Relaxed structures: amorphous Ge34As26Te40

A learned potential made each cell by melting and quenching, and DFT then relaxed it at 0 K.

A cell of the glass, with its volume free (26 As, 34 Ge and 40 Te atoms), relaxed in r2SCAN+rVV10:
100
Lattice="14.5125 0 0 0 14.5125 0 0 0 14.5125" pbc="T T T"
Te 0.536 10.822 0.031
Te 12.871 14.06 0.124
Te 6.932 4.962 0.236
Ge 5.256 14.064 0.16
Ge 12.165 9.323 0.528
Ge 2.228 0.508 0.735
As 8.918 12.419 0.743
Ge 0.382 6.722 0.872
Te 4.45 1.833 1.083
Ge 1.122 4.366 1.238
Ge 8.748 3.224 1.269
As 12.543 6.994 1.516
As 7.173 10.91 1.739
Ge 11.526 1.299 1.832
Ge 14.317 12.647 1.806
Ge 3.153 11.786 2.372
Ge 9.537 14.195 2.361
Te 5.576 12.888 2.546
Te 7.506 1.358 2.594
Te 3.358 4.553 2.595
As 1.405 8.21 2.629
As 1.718 13.794 2.82
Te 5.15 8.483 2.892
Te 13.907 3.773 3.086
Te 10.229 4.234 3.161
As 13.612 7.846 3.652
Te 13.038 11.48 3.686
Te 9.754 8.519 3.868
Te 6.469 4.982 4.029
Ge 2.053 6.288 4.022
Ge 8.234 10.69 4.016
Ge 3.055 9.956 4.143
Te 9.392 12.925 4.681
As 14.317 5.669 4.801
Ge 0.857 11.39 5.023
Te 12.885 1.047 5.093
Ge 5.498 7.145 5.083
Ge 9.113 3.224 5.381
Te 5.575 0.649 5.537
Ge 6.606 3.003 5.805
Ge 6.869 10.335 6.1
Te 4.493 11.34 6.078
As 10.49 1.237 6.204
Te 3.229 6.848 6.249
Ge 9.119 7.382 6.173
Te 2.147 2.314 6.399
Te 0.011 9.41 6.599
As 6.858 8.028 6.94
As 11.807 4.891 7.013
As 1.211 13.152 6.973
As 9.35 5.093 7.082
Ge 13.47 14.048 7.155
Ge 3.718 0.318 7.43
As 11.834 12.314 7.858
Ge 11.408 2.646 8.001
Te 5.821 4.119 8.018
Te 10.795 8.437 8.123
Te 7.976 11.426 8.263
As 0.82 3.147 8.412
Ge 0.757 11.187 8.389
As 13.409 1.413 8.81
Te 8.533 0.22 8.952
Te 14.466 7.106 9.015
Ge 4.502 2.114 9.147
As 11.975 6.197 9.113
Ge 5.677 10.429 9.378
As 13.171 11.313 9.628
Te 3.069 8.532 9.651
Ge 10.776 13.599 9.653
Te 9.531 2.688 9.809
Ge 8.758 8.305 10.015
Te 4.179 12.592 9.992
As 2.317 2.566 10.31
As 2.228 10.897 10.432
As 2.797 4.941 10.715
Te 6.14 6.097 10.68
As 12.432 0.474 10.905
As 13.992 13.126 11.149
Ge 0.552 5.808 11.189
Te 5.919 1.775 11.448
Te 9.596 6.01 11.418
Ge 4.667 8.001 11.695
Te 10.128 12.169 11.835
Ge 10.096 9.462 11.884
Te 13.145 4.298 11.97
Te 6.286 9.986 12.092
Te 12.589 8.566 12.397
Ge 5.669 4.159 12.496
Ge 7.687 7.065 13.015
Te 1.241 7.742 13.02
Ge 12.702 11.899 12.957
As 3.332 4.63 13.113
Ge 11.56 6.127 13.318
As 3.165 13.502 13.477
Te 7.519 13.751 13.481
As 3.677 7.006 13.756
Te 10.435 2.397 14.052
Te 0.481 2.263 14.319
Te 9.411 8.901 14.453
As 3.119 11.258 14.461

A cell of the glass, with its volume free (26 As, 34 Ge and 40 Te atoms), relaxed in r2SCAN+rVV10:
100
Lattice="14.363 0 0 0 14.363 0 0 0 14.363" pbc="T T T"
Te 9.113 5.021 0.137
Te 2.066 2.944 0.362
Ge 0.222 4.94 0.37
Te 7.6 12.61 0.888
Ge 7.169 6.619 1.081
Ge 10.69 13.37 1.254
Te 12.133 3.033 1.484
Ge 6.145 10.418 1.691
As 5.233 1.073 1.807
As 5.997 4.602 1.864
As 14.333 9.815 1.925
Ge 3.666 13.493 1.995
Ge 12.648 0.516 2.055
Ge 2.345 7.195 2.385
Te 1.027 13.828 2.433
As 8.734 1.677 2.658
Te 10.627 10.974 2.719
Te 11.083 6.737 2.929
As 2.242 9.64 2.853
Te 7.428 8.417 2.952
As 7.011 14.175 3.006
Ge 13.382 7.894 3.188
As 7.821 3.88 3.44
As 0.451 5.916 3.38
As 2.826 3.82 3.508
Te 4.458 5.92 3.64
Te 4.852 11.696 3.617
Ge 12.37 4.469 3.772
Ge 4.492 2.034 3.95
Te 12.063 0.274 4.639
Ge 12.862 11.484 4.647
Te 8.923 11.624 4.805
Ge 9.902 1.692 4.878
Ge 1.139 0.213 4.975
As 0.144 2.481 5.045
As 10.308 4.07 5.218
Ge 1.702 9.413 5.31
Te 6.344 3.079 5.462
Te 3.652 0.232 5.635
Te 13.448 8.97 5.615
As 2.12 3.819 5.839
As 0.675 5.841 5.853
Te 5.581 9.21 6.325
Ge 0.15 12.668 6.257
As 2.592 7.36 6.423
Ge 11.023 11.47 6.394
Te 9.783 7.688 6.558
As 2.341 11.392 6.708
Te 9.154 0.881 7.295
Ge 13.651 2.394 7.329
Te 11.687 4.108 7.437
Te 6.615 13.024 7.533
Ge 7.458 8.016 7.81
As 10.57 9.668 8.026
Ge 10.948 13.419 7.961
Te 8.012 4.141 8.344
Ge 5.585 10.758 8.437
Te 13.469 14.289 8.392
Ge 1.575 8.141 8.59
As 0.942 10.574 8.573
As 5.744 0.821 8.893
Te 1.276 3.201 8.868
As 6.342 6.073 8.998
Te 13.574 7.119 8.996
As 7.883 10.048 9.188
Ge 12.595 9.554 9.661
Te 3.614 13.923 9.802
Ge 3.961 10.205 10.298
Te 11.065 2.461 10.419
Te 3.381 7.666 10.439
Te 10.343 12.568 10.361
Ge 8.39 2.844 10.634
Te 10.222 6.307 10.55
As 1.914 11.506 10.67
As 7.324 0.592 10.804
Te 4.134 3.809 10.929
As 0.175 2.456 11.111
Ge 7.513 6.55 11.131
Ge 7.501 9.059 11.381
Ge 11.276 8.522 11.686
Ge 11.083 0.252 11.874
Te 14.046 4.892 12.017
Te 0.154 9.941 11.956
Te 5.7 10.818 12.239
Ge 3.781 0.347 12.313
Ge 2.361 2.361 12.263
Ge 7.589 4.429 12.423
Ge 11.33 4.465 12.448
As 6.114 1.005 12.918
Te 13.45 14.128 12.886
Te 9.299 9.551 13.149
As 5.476 3.448 13.186
Te 9.449 0.902 13.723
Te 5.33 7.126 13.714
Te 12.337 7.496 13.92
Te 12.119 11.929 13.902
Te 3.006 12.724 13.854
Ge 0.404 8.53 14.199
As 2.099 6.793 14.328
Ge 4.389 9.567 14.338

A cell of the glass, with its volume free (26 As, 34 Ge and 40 Te atoms), relaxed in r2SCAN+rVV10:
100
Lattice="14.3943 0 0 0 14.3943 0 0 0 14.3943" pbc="T T T"
As 1.35 0.307 0.206
Te 9.605 8.487 0.334
Te 0.598 6.768 0.448
Ge 14.123 9.15 0.776
Te 6.433 4.549 1.243
Te 8.665 13.959 1.261
Ge 1.329 12.525 1.374
Ge 4.276 10.082 1.539
As 9.952 1.907 1.709
Te 4.743 0.613 1.776
Te 13.671 3.56 2.001
As 12.308 14.025 2.037
Te 6.614 11.219 2.117
Ge 1.162 1.642 2.252
Te 4.287 7.66 2.587
Ge 8.327 3.576 2.797
As 3.081 11.701 2.88
Te 11.195 6.567 2.972
Ge 7.76 8.859 3.072
As 13.773 10.026 3.084
As 13.972 12.492 3.088
Ge 3.544 4.416 3.379
As 13.466 1.245 3.525
Te 9.936 10.461 3.495
Ge 3.253 1.93 3.566
As 8.879 5.8 3.932
As 0.428 6.652 4.083
Ge 5.799 13.035 4.164
As 1.527 10.421 4.348
Ge 2.408 8.092 4.413
As 6.854 2.484 4.5
As 1.329 4.485 4.747
Ge 11.636 8.608 4.712
As 2.693 14.306 4.902
Te 5.662 4.734 5.129
As 8.107 13.808 5.174
Te 10.752 1.619 5.3
Te 6.755 8.673 5.549
Ge 0.26 14.264 5.518
As 11.839 4.049 5.712
Ge 9.239 11.698 5.712
Ge 8.632 2.878 6.129
As 9.636 5.104 6.211
As 13.456 7.066 6.169
Te 4.954 11.482 6.283
Te 11.751 12.381 6.257
Te 3.429 7.485 6.762
Ge 2.101 5.25 6.906
Ge 3.509 13.576 7.117
Te 0.327 2.075 7.162
Te 10.346 8.419 7.229
Te 0.143 9.156 7.247
Ge 8.166 10.092 7.328
As 6.984 14.209 7.412
Ge 12.212 10.223 7.714
Te 1.104 12.529 7.792
Te 3.744 3.557 7.983
Ge 12.481 3.451 8.122
Te 14.273 5.59 8.399
Te 8.132 1.957 8.492
Ge 0.303 0.301 9.099
Ge 7.953 12.456 9.125
Ge 10.906 13.17 9.128
As 4.537 0.172 9.194
Te 6.626 6.522 9.434
Te 4.016 10.28 9.73
Te 10.446 5.23 9.77
Ge 1.853 3.36 9.935
Ge 5.839 3.914 10.116
Te 12.424 11.177 10.073
Ge 5.567 12.415 10.157
Te 12.5 0.578 10.409
Te 8.704 9.679 10.59
Te 2.389 0.746 10.722
Ge 5.082 8.164 10.886
Ge 8.8 6.989 11.061
Te 2.752 6.923 11.218
Te 8.962 14.104 11.206
As 3.569 4.442 11.51
Te 12.466 7.894 11.557
Te 7.791 3.537 11.99
Ge 11.783 5.419 12.064
Te 13.869 3.796 12.156
Te 5.377 12.874 12.753
Ge 9.094 10.581 13.068
Te 6.062 8.443 13.278
Ge 7.931 12.86 13.278
Te 11.472 11.637 13.435
Ge 8.279 5.955 13.45
As 3.68 9.754 13.586
Te 0.865 11.02 13.673
As 4.385 1.765 13.752
As 10.366 2.681 13.769
Ge 12.01 9.128 13.851
Ge 12.79 2.455 14.133
Te 3.021 3.986 14.068
As 13.355 0.051 14.188
As 6.762 2.415 14.155
As 10.601 5.096 14.201
Ge 3.253 7.273 14.159

A cell of the glass, with its volume free (26 As, 34 Ge and 40 Te atoms), relaxed in r2SCAN+rVV10:
100
Lattice="14.4493 0 0 0 14.4493 0 0 0 14.4493" pbc="T T T"
Te 13.643 3.302 0.088
Ge 4.495 10.102 0.107
Ge 5.463 2.377 0.152
Ge 11.868 13.807 0.302
Te 1.057 9.221 0.354
Ge 5.216 6.308 0.613
Te 11.834 11.107 0.597
Ge 1.271 1.591 0.734
Te 0.313 13.499 0.654
Te 13.417 7.357 0.868
As 5.626 12.928 0.905
Te 8.963 0.358 1.127
As 2.89 5.038 1.108
Ge 7.44 7.437 1.229
Ge 0.352 4.944 2.012
Te 10.749 4.992 2.224
Te 3.9 14.403 2.248
Te 6.206 9.485 2.491
Ge 7.533 13.049 2.495
As 5.474 2.113 2.607
Ge 0.71 10.16 2.787
As 8.616 10.861 2.862
Ge 3.638 3.75 3.096
As 14.129 12.358 3.098
Te 6.595 5.105 3.21
Ge 8.859 6.688 3.243
Te 1.378 2.344 3.299
Te 3.681 7.691 3.317
Ge 13.633 8.317 3.346
Te 11.498 11.74 3.297
Te 12.235 1.311 3.728
As 2.699 9.859 4.29
Ge 10.972 3.527 4.389
As 6.719 14.142 4.507
As 0.572 6.764 4.663
Te 11.513 8.484 4.83
Te 8.591 2.767 5.181
Ge 4.766 4.592 5.302
As 8.921 0.166 5.529
Te 8.509 10.83 5.505
As 6.134 12.007 5.556
Ge 0.34 12.156 5.635
As 1.179 8.805 5.963
Ge 12.957 6.627 6.057
Te 1.041 0.363 6.214
Te 8.586 6.438 6.184
As 12.77 0.774 6.255
Te 5.08 2.179 6.376
As 12.233 4.321 6.4
Te 12.206 12.671 6.452
Te 2.417 4.977 6.86
As 5.137 8.375 7.017
Ge 6.057 6.05 7.078
Ge 2.831 7.569 7.388
Ge 10.375 5.25 7.667
Ge 7.708 0.686 7.752
Te 2.586 11.447 7.824
Te 6.072 13.019 7.952
As 13.186 7.808 8.252
Ge 3.834 3.176 8.553
Ge 1.306 13.606 8.592
Te 9.393 3.125 8.752
Te 10.052 14.24 9.077
Ge 11.171 6.876 9.316
As 13.473 10.738 9.349
As 0.286 6.245 9.4
Te 5.425 9.529 9.377
Te 5.506 5.216 9.53
Te 9.478 11.442 9.516
Te 8.991 8.296 9.606
As 2.206 7.77 9.775
Ge 1.415 10.158 9.808
As 13.659 13.16 9.8
Te 13.509 2.38 10.363
As 2.403 0.301 10.481
Te 6.101 1.747 10.73
Ge 11.236 3.587 10.71
Ge 7.677 3.974 11.048
Te 4.097 12.82 11.167
As 11.509 5.918 11.534
Ge 6.112 8.276 11.621
Ge 9.624 0.285 11.674
Te 12.749 9.833 11.702
Te 2.663 3.968 11.812
As 13.9 6.351 11.751
Ge 8.298 6.93 11.822
As 0.741 13.368 11.78
As 7.228 14.096 11.803
Ge 10.556 11.34 11.923
As 2.118 11.28 11.957
Ge 0.098 4.008 12.126
As 11.627 13.524 12.239
Te 6.36 10.696 12.687
Te 9.916 2.633 12.782
Te 3.957 7.707 13.043
Te 6.77 4.498 13.828
Te 9.437 8.257 13.981
Ge 6.749 0.301 14.116
Ge 9.158 10.941 14.059
Ge 3.126 3.034 14.179

A cell of the glass, with its volume free (26 As, 34 Ge and 40 Te atoms), relaxed in r2SCAN+rVV10:
100
Lattice="14.3977 0 0 0 14.3977 0 0 0 14.3977" pbc="T T T"
As 6.173 3.493 0.402
Ge 11.475 6.154 0.357
Ge 6.85 1.157 0.736
Te 2.864 11.164 0.753
Te 8.139 7.891 0.928
Te 13.911 0.956 1.1
Ge 5.292 10.603 1.447
As 9.752 4.783 1.537
Te 4.002 6.89 1.489
As 8.606 12.74 1.577
As 9.016 0.765 1.838
Ge 13.761 12.772 1.84
As 4.994 14.349 1.861
As 13.143 6.823 2.067
Te 11.852 9.073 2.482
Te 11.701 3.313 2.642
As 6.355 12.466 2.735
As 5.469 8.581 2.859
Te 2.288 3.495 2.998
Ge 9.502 8.076 3.121
Te 1.356 10.035 3.306
As 10.085 12.152 3.549
Te 12.052 13.963 3.594
Ge 4.028 5.346 3.687
As 9.815 5.764 3.826
As 12.264 5.505 3.989
Ge 8.248 0.997 4.165
As 5.934 1.966 4.161
Te 6.517 4.531 4.251
Ge 3.525 9.001 4.375
Te 2.501 13.883 4.456
Te 8.366 9.737 4.741
Ge 12.689 10.629 4.803
Ge 2.168 1.983 5.153
As 8.491 13.131 5.224
Te 0.018 8.567 5.38
As 3.107 6.801 5.486
Te 9.746 2.55 5.636
Te 13.992 1.831 5.801
Ge 10.656 9.85 6.186
Ge 5.807 1.84 6.589
Te 3.734 10.408 6.616
Te 14.165 12.324 6.728
Te 5.584 13.617 6.742
Te 5.224 7.057 6.91
As 10.213 13.769 6.886
Ge 2.711 13 6.985
Te 3.539 3.058 7.113
Te 13.313 5.93 7.378
Te 10.061 7.641 7.537
Ge 8.038 2.342 7.647
Ge 1.062 9.901 7.613
Ge 13.554 3.378 7.812
As 10.221 11.488 8.005
Te 7.699 8.886 8.446
Ge 8.684 0.163 8.739
Te 7.935 4.697 8.693
Ge 12.553 11.904 8.725
As 6.96 12.729 8.824
Te 11.356 2.538 8.928
Te 2.254 7.231 9.123
Ge 0.046 5.956 9.728
Te 0.85 3.405 9.893
Ge 10.325 4.938 10.004
Ge 9.817 9.524 10.003
Te 13.446 9.775 10.006
Te 3.569 10.96 10.037
Te 3.157 0.349 10.138
As 12.626 13.877 10.26
As 3.884 4.362 10.394
Ge 5.078 13.005 10.456
Ge 10.187 14.051 10.73
As 6.802 1.664 11.21
Ge 5.058 9.096 11.169
Te 6.047 5.662 11.327
Ge 12.96 2.172 11.381
Ge 4.43 2.183 11.463
As 12.928 6.691 11.53
Te 9.114 11.823 11.604
Te 9.05 7.376 11.7
Ge 2.894 7.726 11.677
Ge 0.846 10.818 11.865
As 9.735 3.998 12.344
Ge 13.65 12.837 12.271
Ge 7.293 3.634 12.571
As 3.66 5.52 12.578
Ge 11.67 10.158 12.704
Te 10.485 1.478 12.76
Ge 0.595 7.395 12.761
Ge 5.53 12.904 12.87
As 7.41 0.05 13.011
Te 0.659 0.611 12.968
As 12.791 4.713 13.087
Te 6.374 10.425 13.393
Ge 10.332 8.196 13.834
Te 3.856 2.406 14.024
Te 14.109 9.501 14.05
Te 0.844 5.106 14.068
Te 11.823 12.539 14.192
As 3.646 13.584 14.309

A cell of the glass, with its volume free (26 As, 34 Ge and 40 Te atoms), relaxed in r2SCAN+rVV10:
100
Lattice="14.4706 0 0 0 14.4706 0 0 0 14.4706" pbc="T T T"
As 3.083 14.131 0.04
Te 2.573 7.396 0.289
Te 14.256 9.546 0.328
As 12.277 11.271 0.504
Ge 4.975 8.286 0.607
As 4.998 10.735 0.613
Ge 2.002 3.456 0.676
Te 8.785 7.811 0.733
Ge 10.634 5.205 0.769
As 12.284 3.074 0.889
As 13.496 0.47 0.994
Te 10.101 1.428 0.951
Te 8.966 11.665 1.078
Ge 7.894 14.122 1.129
Ge 1.408 1.062 1.186
Ge 7.258 5.561 1.354
Te 6.023 2.312 2.018
As 13.724 12.59 1.994
Ge 6.794 10.959 2.284
Ge 3.847 13.347 2.251
Te 3.12 10.877 2.462
Ge 11.584 8.095 2.665
As 6.224 13.3 2.888
Te 9.116 4.536 3.028
Te 2.369 4.626 3.019
Te 13.754 6.555 3.069
Te 5.266 7.34 3.059
Ge 11.127 0.745 3.276
Te 12.475 3.005 3.538
Ge 3.963 2.653 3.554
Te 2.328 0.502 3.724
As 12.007 12.901 3.722
Ge 6.687 9.266 4.138
Ge 10.102 6.702 4.224
Te 11.645 9.625 4.857
Te 9.07 1.176 4.987
Ge 6.71 13.969 5.307
Ge 8.219 7.783 5.479
Te 8.589 11.939 5.472
Ge 13.64 13.536 5.506
Ge 0.148 1.605 5.599
Te 5.442 2.642 5.647
Ge 14.297 6.829 5.599
Te 0.434 11.216 5.933
Te 2.408 7.414 6.019
Te 5.127 10.223 6.007
Te 11.053 5.801 6.512
Te 6.551 6.072 6.734
Te 14.408 4.499 6.834
As 12.436 8.037 6.781
Ge 9.793 13.905 6.852
Te 12.33 1.755 7.11
Ge 3.705 13.813 7.323
Ge 3.812 3.353 7.537
As 7.12 11.05 7.48
As 12.154 13.676 7.545
Ge 2.295 5.33 7.596
Te 8.844 9.039 7.78
Te 2.024 1.439 7.935
Ge 1.828 12.213 7.914
As 9.688 3.174 8.497
Te 7.916 14.262 8.712
Ge 7.642 4.681 8.778
Te 2.954 10.04 8.785
Ge 6.637 7.971 9.224
Te 0.018 7.597 9.368
As 11.943 10.606 9.364
Te 5.418 3.456 9.632
Te 4.565 13.694 9.901
Ge 1.849 5.832 10.019
Te 0.462 13.152 9.985
Ge 13.371 2.812 10.095
Te 11.244 4.514 10.157
As 11.068 8.41 10.239
As 8.913 1.668 10.302
As 8.236 6.391 10.439
As 4.518 11.158 10.54
As 9.859 11.506 10.452
As 11.064 0.407 10.572
Te 3.948 7.149 10.987
Ge 13.551 11.225 11.075
Ge 0.607 4.134 11.442
As 12.92 7.278 11.453
Te 7.387 9.597 11.747
Te 2.403 2.209 11.775
As 10.016 9.679 12.116
As 12.278 1.839 12.21
Ge 14.342 9.132 12.217
As 10.217 13.214 12.176
As 6.833 5.529 12.258
Ge 2.3 8.614 12.446
Te 2.873 11.159 12.636
Ge 12.489 12.565 12.872
As 13.899 0.099 13.034
Te 6.663 14.382 13.211
As 3.889 3.503 13.491
Ge 6.847 7.687 13.508
Te 8.541 4.048 13.701
Te 0.156 4.909 13.964
Ge 4.829 1.375 14.329
